Relaxed structures: P42/mnm RuO2(101) on R-3m MgB9N(10-11)

3 cells of RuO2(101) on 2 of MgB9N(10-11), with [10-1] along [1-210]; the film is strained by +2.0% and +0.6% in the plane and −1.0% along its normal. The learned potential PET-MAD placed the film on the substrate, for up to three pairs of terminations. DFT then relaxed up to 6 Å on each side of the interface, with the rest of the substrate held and the rest of the film rigid, and the same atoms of each slab alone.

The interface (144 B, 16 Mg, 16 N, 60 O and 30 Ru atoms), relaxed in r2SCAN+rVV10:
266
Lattice="5.4759 0 0 0 13.6793 0 0 0 43.2" pbc="T T F"
B 1.347 2.937 6.827
B 4.13 2.938 6.827
B 2.741 3.965 6.772
B 1.391 9.778 6.827
B 4.085 9.777 6.827
B 0.004 10.804 6.772
B 1.91 1.236 6.873
B 3.565 1.236 6.872
B 0.827 8.076 6.872
B 4.648 8.076 6.873
Mg 5.465 5.531 7.02
Mg 2.728 12.371 7.02
N 0.002 3.392 7.313
N 2.74 10.232 7.313
B 2.738 5.515 7.38
B 0 12.354 7.38
B 0.849 0.159 7.547
B 4.624 0.156 7.546
B 1.886 6.996 7.546
B 3.587 6.999 7.547
B 2.738 2.495 7.765
B 0 9.335 7.765
B 0.001 3.464 8.853
B 1.875 5.846 8.893
B 3.603 5.848 8.894
B 2.739 10.303 8.853
B 0.865 12.687 8.894
B 4.613 12.686 8.893
B 0 0.511 9.047
B 2.738 7.351 9.047
N 2.739 2.559 9.263
N 0.001 9.398 9.263
Mg 2.738 0.518 9.596
Mg 0 7.358 9.596
B 0.885 4.764 9.736
B 4.592 4.764 9.735
B 1.854 11.603 9.735
B 3.623 11.603 9.736
B 1.454 3.056 9.845
B 4.023 3.057 9.845
B 1.285 9.897 9.845
B 4.192 9.896 9.845
B 0.001 1.99 9.875
B 2.739 8.829 9.875
B 0 5.102 11.234
B 2.738 11.941 11.234
B 1.455 4.058 11.295
B 4.021 4.058 11.295
B 1.283 10.898 11.295
B 4.193 10.898 11.295
B 0.885 2.356 11.361
B 4.591 2.356 11.361
B 1.853 9.195 11.361
B 3.623 9.195 11.361
Mg 2.738 6.589 11.455
Mg 0 13.429 11.455
N 2.738 4.56 11.937
N 0 11.4 11.937
B 0 6.584 12.047
B 2.738 13.424 12.047
B 1.867 1.266 12.202
B 3.609 1.266 12.202
B 0.871 8.106 12.202
B 4.604 8.106 12.202
B 0 3.627 12.26
B 2.738 10.467 12.26
B 1.867 0.094 13.515
B 3.609 0.094 13.515
B 2.738 4.572 13.457
B 0.871 6.933 13.515
B 4.604 6.933 13.515
B 0 11.412 13.457
B 2.738 1.615 13.671
B 0 8.454 13.671
N 0 3.639 13.78
N 2.738 10.479 13.78
Mg 0 1.61 14.262
Mg 2.738 8.45 14.262
B 1.283 4.141 14.423
B 4.193 4.141 14.423
B 1.853 5.843 14.356
B 3.623 5.843 14.356
B 1.455 10.981 14.423
B 4.021 10.981 14.423
B 0.885 12.683 14.356
B 4.591 12.683 14.356
B 2.738 3.097 14.483
B 0 9.937 14.483
B 2.738 6.198 15.848
B 0 13.037 15.848
B 1.283 5.154 15.909
B 4.193 5.154 15.909
B 1.455 11.994 15.909
B 4.021 11.994 15.909
B 1.853 3.452 15.975
B 3.623 3.452 15.975
B 0.885 10.291 15.975
B 4.591 10.291 15.975
Mg 2.738 0.846 16.069
Mg 0 7.685 16.069
N 0 5.656 16.551
N 2.738 12.496 16.551
B 0 0.841 16.66
B 2.738 7.68 16.66
B 0.871 2.362 16.816
B 4.604 2.362 16.816
B 1.867 9.202 16.816
B 3.609 9.202 16.816
B 2.738 4.723 16.874
B 0 11.563 16.874
B 0.871 1.19 18.129
B 4.604 1.19 18.129
B 0 5.668 18.071
B 1.867 8.029 18.129
B 3.609 8.029 18.129
B 2.738 12.508 18.071
B 0 2.711 18.285
B 2.738 9.55 18.285
N 2.738 4.735 18.394
N 0 11.575 18.394
Mg 2.738 2.706 18.876
Mg 0 9.546 18.876
B 1.853 0.1 18.97
B 3.623 0.1 18.97
B 1.455 5.237 19.037
B 4.021 5.237 19.037
B 0.885 6.939 18.97
B 4.591 6.939 18.97
B 1.283 12.077 19.037
B 4.193 12.077 19.037
B 0 4.193 19.097
B 2.738 11.033 19.097
B 2.748 0.447 20.438
B 1.449 6.251 20.548
B 4.002 6.259 20.546
B 0.004 7.296 20.466
B 1.277 13.086 20.524
B 4.205 13.072 20.528
B 0.876 4.536 20.585
B 4.575 4.542 20.579
B 1.853 11.391 20.571
B 3.629 11.366 20.592
Mg 5.465 1.919 20.767
Mg 2.744 8.818 20.752
B 2.751 1.922 21.22
N 2.72 6.758 21.236
N 0.003 13.541 21.24
B 0.083 8.781 21.261
B 1.849 3.402 21.376
B 3.604 3.443 21.405
B 0.895 10.318 21.408
B 2.732 12.659 21.417
B 5.441 5.805 21.47
B 4.625 10.285 21.465
B 1.883 2.218 22.706
B 3.585 2.282 22.737
B 4.734 9.066 22.739
B 0.985 9.195 22.747
B 2.682 3.777 22.837
B 2.681 6.784 22.789
B 5.439 13.527 22.799
B 0.052 10.603 22.913
N 2.698 12.783 22.894
N 5.395 5.827 22.998
B 3.751 13.524 23.534
B 0.83 1.222 23.606
B 4.639 1.259 23.643
Mg 0.194 3.743 23.593
B 1.201 6.124 23.638
B 2.694 5.231 23.718
B 4.127 6.19 23.726
B 3.77 8.121 23.679
B 1.973 8.239 23.742
B 5.206 12.009 23.716
B 1.506 13.178 23.714
Mg 2.844 10.844 23.95
O 4.342 7.193 24.783
O 4.386 11.957 24.891
O 1.653 12.512 24.963
O 4.458 3.046 25.076
O 1.528 3.489 25.111
O 1.526 7.956 25.064
Ru 0.474 1.993 25.723
Ru 3.213 4.287 25.693
Ru 3.199 8.746 25.704
Ru 3.304 13.558 25.714
Ru 0.625 6.352 25.766
Ru 0.502 10.975 25.755
O 2.149 1.185 26.449
O 4.876 9.589 26.413
O 2.175 10.206 26.425
O 4.908 0.574 26.49
O 4.893 5.106 26.498
O 2.209 5.675 26.551
O 3.431 12.511 27.449
O 3.418 3.364 27.548
O 0.703 7.404 27.526
O 0.707 11.906 27.472
O 0.715 2.827 27.569
O 3.443 7.948 27.578
Ru 5.072 8.796 28.234
Ru 2.355 11.086 28.218
Ru 5.071 13.349 28.232
Ru 2.325 1.97 28.263
Ru 5.048 4.231 28.262
Ru 2.337 6.535 28.293
O 1.228 0.534 28.991
O 3.967 1.075 29.003
O 1.207 5.115 29.011
O 3.954 5.647 29.021
O 1.242 9.675 28.988
O 3.977 10.224 28.988
O 2.503 2.826 30.033
O 5.24 3.366 30.036
O 5.248 7.935 30.019
O 2.512 11.953 30
O 5.249 12.48 30.012
O 2.502 7.392 30.053
Ru 4.136 1.961 30.772
Ru 1.399 4.24 30.77
Ru 4.136 6.521 30.772
Ru 1.399 8.799 30.77
Ru 4.136 11.08 30.772
Ru 1.399 13.359 30.77
O 3.023 0.552 31.526
O 0.271 1.095 31.524
O 3.023 5.112 31.526
O 0.271 5.655 31.524
O 3.023 9.672 31.526
O 0.271 10.215 31.524
O 4.318 2.831 32.533
O 1.583 3.373 32.531
O 4.318 7.391 32.533
O 1.583 7.933 32.531
O 4.318 11.951 32.533
O 1.583 12.492 32.531
Ru 0.462 1.988 33.299
Ru 3.202 4.22 33.298
Ru 0.462 6.548 33.299
Ru 3.202 8.78 33.298
Ru 0.462 11.108 33.299
Ru 3.202 13.339 33.298
O 4.82 0.558 34.023
O 2.083 1.087 34.021
O 4.82 5.117 34.023
O 2.083 5.647 34.021
O 4.82 9.677 34.023
O 2.083 10.206 34.021
O 0.616 2.884 35.063
O 3.355 3.32 35.063
O 0.616 7.444 35.063
O 3.355 7.88 35.063
O 0.616 12.004 35.063
O 3.355 12.44 35.063
Ru 2.276 1.838 35.774
Ru 5.014 4.364 35.771
Ru 2.276 6.398 35.774
Ru 5.014 8.924 35.771
Ru 2.276 10.957 35.774
Ru 5.014 13.483 35.771
O 1.032 0.659 36.483
O 3.771 0.993 36.486
O 1.032 5.218 36.483
O 3.771 5.553 36.486
O 1.032 9.778 36.483
O 3.771 10.113 36.486

The strained slab of P42/mnm RuO2(101) alone (60 O and 30 Ru atoms), relaxed in r2SCAN+rVV10:
90
Lattice="5.4759 0 0 0 13.6793 0 0 0 25.6" pbc="T T F"
O 4.433 2.948 7.097
O 1.694 3.288 7.097
O 4.433 7.507 7.097
O 1.695 7.847 7.097
O 4.433 12.067 7.097
O 1.694 12.407 7.097
Ru 0.453 2.107 7.811
Ru 3.191 4.128 7.811
Ru 0.453 6.667 7.811
Ru 3.191 8.688 7.811
Ru 0.453 11.226 7.811
Ru 3.191 13.247 7.811
O 4.867 0.613 8.514
O 2.128 1.062 8.515
O 4.865 5.174 8.515
O 2.129 5.622 8.515
O 4.865 9.733 8.515
O 2.129 10.182 8.514
O 0.696 2.86 9.555
O 3.434 3.375 9.555
O 0.696 7.42 9.556
O 3.434 7.934 9.555
O 0.696 11.98 9.556
O 3.434 12.494 9.555
Ru 2.31 1.96 10.276
Ru 5.048 4.275 10.276
Ru 2.31 6.52 10.276
Ru 5.048 8.835 10.276
Ru 2.31 11.079 10.276
Ru 5.048 13.395 10.276
O 1.201 0.568 11.039
O 3.939 1.106 11.039
O 1.201 5.128 11.039
O 3.939 5.666 11.039
O 1.201 9.688 11.039
O 3.939 10.226 11.039
O 2.486 2.85 12.05
O 2.485 7.409 12.05
O 5.223 7.946 12.05
O 2.486 11.969 12.05
O 5.223 12.506 12.05
O 5.223 3.387 12.05
Ru 4.117 1.977 12.803
Ru 1.379 4.256 12.801
Ru 4.117 6.537 12.803
Ru 1.379 8.816 12.801
Ru 4.117 11.096 12.803
Ru 1.379 13.375 12.801
O 3.003 0.568 13.557
O 0.251 1.111 13.554
O 3.003 5.128 13.557
O 0.251 5.671 13.554
O 3.003 9.688 13.557
O 0.251 10.231 13.554
O 4.299 2.847 14.564
O 1.563 3.389 14.562
O 4.299 7.407 14.564
O 1.563 7.949 14.562
O 4.299 11.967 14.564
O 1.563 12.508 14.562
Ru 0.442 2.004 15.329
Ru 3.183 4.236 15.328
Ru 0.442 6.564 15.329
Ru 3.183 8.796 15.328
Ru 0.442 11.124 15.329
Ru 3.183 13.356 15.328
O 4.801 0.574 16.053
O 2.063 1.103 16.052
O 4.801 5.134 16.053
O 2.063 5.663 16.052
O 4.801 9.693 16.053
O 2.063 10.223 16.052
O 0.597 2.901 17.094
O 3.336 3.336 17.094
O 0.597 7.46 17.094
O 3.336 7.896 17.094
O 0.597 12.02 17.094
O 3.336 12.456 17.094
Ru 2.257 1.854 17.805
Ru 4.995 4.38 17.802
Ru 2.257 6.414 17.805
Ru 4.995 8.94 17.802
Ru 2.257 10.974 17.805
Ru 4.995 13.5 17.802
O 1.012 0.675 18.514
O 3.751 1.01 18.516
O 1.012 5.235 18.514
O 3.751 5.569 18.516
O 1.012 9.794 18.514
O 3.751 10.129 18.516

The interface (144 B, 16 Mg, 16 N, 60 O and 30 Ru atoms), relaxed in r2SCAN+rVV10:
266
Lattice="5.4759 0 0 0 13.6793 0 0 0 43.2" pbc="T T F"
B 0 3.509 6.742
B 2.738 10.348 6.742
B 1.938 5.949 6.844
B 3.539 5.95 6.845
B 0.801 12.79 6.845
B 4.676 12.789 6.844
B 5.473 0.468 6.89
B 2.735 7.307 6.89
N 2.739 2.497 6.99
N 0.001 9.336 6.99
Mg 2.743 0.503 7.211
Mg 0.005 7.343 7.211
B 0.905 4.779 7.414
B 4.576 4.781 7.411
B 1.838 11.621 7.411
B 3.643 11.619 7.414
B 0.001 2.02 7.523
B 1.503 3.036 7.474
B 3.973 3.034 7.478
B 2.739 8.86 7.523
B 1.235 9.874 7.478
B 4.241 9.876 7.474
B 0.001 5.128 8.938
B 2.739 11.968 8.938
B 1.454 4.06 8.999
B 4.024 4.062 8.999
B 1.286 10.902 8.999
B 4.191 10.9 8.999
B 0.882 2.346 9.065
B 4.595 2.346 9.066
B 1.857 9.186 9.066
B 3.62 9.186 9.065
Mg 2.738 6.588 9.241
Mg 0 13.428 9.241
N 2.739 4.525 9.638
N 0.001 11.364 9.638
B 0 6.608 9.73
B 2.738 13.448 9.73
B 1.866 1.265 9.899
B 3.609 1.268 9.901
B 0.001 3.638 9.935
B 0.871 8.107 9.901
B 4.604 8.105 9.899
B 2.739 10.478 9.935
B 2.738 4.572 11.139
B 0 11.412 11.139
B 1.867 0.094 11.197
B 3.609 0.094 11.197
B 0.871 6.933 11.197
B 4.604 6.933 11.197
B 2.738 1.615 11.352
B 0 8.454 11.352
N 0 3.639 11.462
N 2.738 10.479 11.462
Mg 0 1.61 11.944
Mg 2.738 8.45 11.944
B 1.853 5.843 12.038
B 3.623 5.843 12.038
B 0.885 12.683 12.038
B 4.591 12.683 12.038
B 1.283 4.141 12.104
B 4.193 4.141 12.104
B 1.455 10.981 12.104
B 4.021 10.981 12.104
B 2.738 3.097 12.165
B 0 9.937 12.165
B 2.738 6.198 13.53
B 0 13.037 13.53
B 1.283 5.154 13.59
B 4.193 5.154 13.59
B 1.455 11.994 13.59
B 4.021 11.994 13.59
B 1.853 3.452 13.656
B 3.623 3.452 13.656
B 0.885 10.291 13.656
B 4.591 10.291 13.656
Mg 2.738 0.846 13.75
Mg 0 7.685 13.75
N 0 5.656 14.232
N 2.738 12.496 14.232
B 0 0.841 14.342
B 2.738 7.68 14.342
B 0.871 2.362 14.498
B 4.604 2.362 14.498
B 1.867 9.202 14.498
B 3.609 9.202 14.498
B 2.738 4.723 14.556
B 0 11.563 14.556
B 0.871 1.19 15.81
B 4.604 1.19 15.81
B 0 5.668 15.752
B 1.867 8.029 15.81
B 3.609 8.029 15.81
B 2.738 12.508 15.752
B 0 2.711 15.966
B 2.738 9.55 15.966
N 2.738 4.735 16.076
N 0 11.575 16.076
Mg 2.738 2.706 16.558
Mg 0 9.546 16.558
B 1.853 0.1 16.652
B 3.623 0.1 16.652
B 1.455 5.237 16.718
B 4.021 5.237 16.718
B 0.885 6.939 16.652
B 4.591 6.939 16.652
B 1.283 12.077 16.718
B 4.193 12.077 16.718
B 0 4.193 16.779
B 2.738 11.033 16.779
B 2.738 0.454 18.143
B 0 7.294 18.143
B 1.455 6.25 18.204
B 4.021 6.25 18.204
B 1.283 13.09 18.204
B 4.193 13.09 18.204
B 0.885 4.548 18.27
B 4.591 4.548 18.27
B 1.853 11.387 18.27
B 3.623 11.387 18.27
Mg 0 1.942 18.364
Mg 2.738 8.781 18.364
N 2.738 6.752 18.846
N 0 13.592 18.846
B 2.738 1.937 18.956
B 0 8.776 18.956
B 1.867 3.458 19.112
B 3.609 3.458 19.112
B 0.871 10.298 19.112
B 4.604 10.298 19.112
B 0 5.819 19.17
B 2.738 12.659 19.17
B 2.747 6.782 20.377
B 0.86 9.121 20.417
B 4.597 9.139 20.397
B 5.462 13.608 20.361
B 1.867 2.278 20.45
B 3.608 2.294 20.452
B 5.465 10.647 20.538
B 2.747 3.817 20.593
N 0.029 5.862 20.697
N 2.721 12.661 20.674
B 3.629 8.069 21.241
Mg 2.628 10.642 21.159
B 0.87 1.163 21.304
B 4.573 1.181 21.312
Mg 0.112 3.835 21.262
B 4.221 6.365 21.315
B 1.854 8.064 21.29
B 5.451 12.117 21.315
B 1.435 13.142 21.314
B 3.999 13.153 21.311
B 2.768 5.303 21.441
B 1.303 6.36 21.384
B 5.439 1.414 22.835
B 4.265 7.416 22.764
B 2.761 8.483 22.763
Mg 5.271 9.86 22.817
B 0.848 12.396 22.8
B 4.58 12.402 22.794
B 1.444 0.388 22.883
B 3.971 0.406 22.898
B 3.687 5.691 22.907
B 1.289 7.433 22.891
Mg 2.89 2.877 23.042
B 1.888 5.681 23.004
N 2.699 0.822 23.532
N 5.471 7.97 23.461
B 0.914 4.335 23.575
B 2.726 10.01 23.574
B 4.879 4.803 23.68
B 0.527 2.681 23.768
B 2.875 7.04 23.759
B 1.548 11.224 23.755
B 3.705 11.39 23.795
B 5.433 13.548 23.785
O 3.557 2.873 24.882
O 0.91 2.198 25.017
O 1.044 11.239 25.047
O 3.3 7.235 25.104
O 3.771 11.72 25.113
O 0.757 6.497 25.402
Ru 2.63 1.356 25.607
Ru 5.207 3.697 25.612
Ru 5.146 7.9 25.625
Ru 5.388 12.809 25.817
Ru 2.327 5.721 25.925
Ru 2.487 10.082 25.864
O 1.546 13.634 26.323
O 4.192 0.487 26.391
O 1.303 8.795 26.439
O 4.033 4.98 26.482
O 4.192 9.361 26.457
O 1.293 4.305 26.562
O 2.632 2.111 27.482
O 5.306 2.629 27.537
O 2.655 11.202 27.468
O 2.545 6.59 27.612
O 5.241 7.212 27.586
O 5.368 11.639 27.578
Ru 1.468 12.628 28.143
Ru 4.231 1.236 28.231
Ru 4.247 10.294 28.243
Ru 1.461 3.426 28.265
Ru 4.209 5.76 28.291
Ru 1.427 8.03 28.279
O 0.368 0.343 28.975
O 3.101 4.33 29.008
O 0.36 4.879 29.01
O 3.099 8.906 28.988
O 0.358 9.432 29.024
O 3.101 13.466 28.968
O 4.376 2.064 30.028
O 1.647 2.587 30.032
O 4.374 6.618 30.046
O 1.631 7.172 30.043
O 4.369 11.173 30.021
O 1.647 11.745 29.967
Ru 0.532 1.196 30.766
Ru 3.271 3.475 30.764
Ru 0.532 5.756 30.766
Ru 3.271 8.034 30.764
Ru 0.532 10.315 30.766
Ru 3.271 12.594 30.764
O 2.143 0.33 31.518
O 4.895 4.347 31.52
O 2.143 4.89 31.518
O 4.895 8.907 31.52
O 2.143 9.45 31.518
O 4.895 13.466 31.52
O 0.715 2.066 32.527
O 3.455 2.608 32.525
O 0.715 6.626 32.527
O 3.455 7.168 32.525
O 0.715 11.186 32.527
O 3.455 11.727 32.525
Ru 2.334 1.223 33.293
Ru 5.074 3.455 33.292
Ru 2.334 5.783 33.293
Ru 5.074 8.015 33.292
Ru 2.334 10.343 33.293
Ru 5.074 12.575 33.292
O 3.955 0.322 34.015
O 1.216 4.352 34.017
O 3.955 4.882 34.015
O 1.216 8.912 34.017
O 3.955 9.442 34.015
O 1.216 13.472 34.017
O 2.488 2.119 35.057
O 5.227 2.555 35.057
O 2.488 6.679 35.057
O 5.227 7.115 35.057
O 2.488 11.239 35.057
O 5.227 11.675 35.057
Ru 4.149 1.073 35.768
Ru 1.41 3.599 35.765
Ru 4.149 5.633 35.768
Ru 1.41 8.159 35.765
Ru 4.149 10.193 35.768
Ru 1.41 12.718 35.765
O 0.167 0.229 36.48
O 2.904 4.454 36.477
O 0.167 4.788 36.48
O 2.904 9.013 36.477
O 0.167 9.348 36.48
O 2.904 13.573 36.477
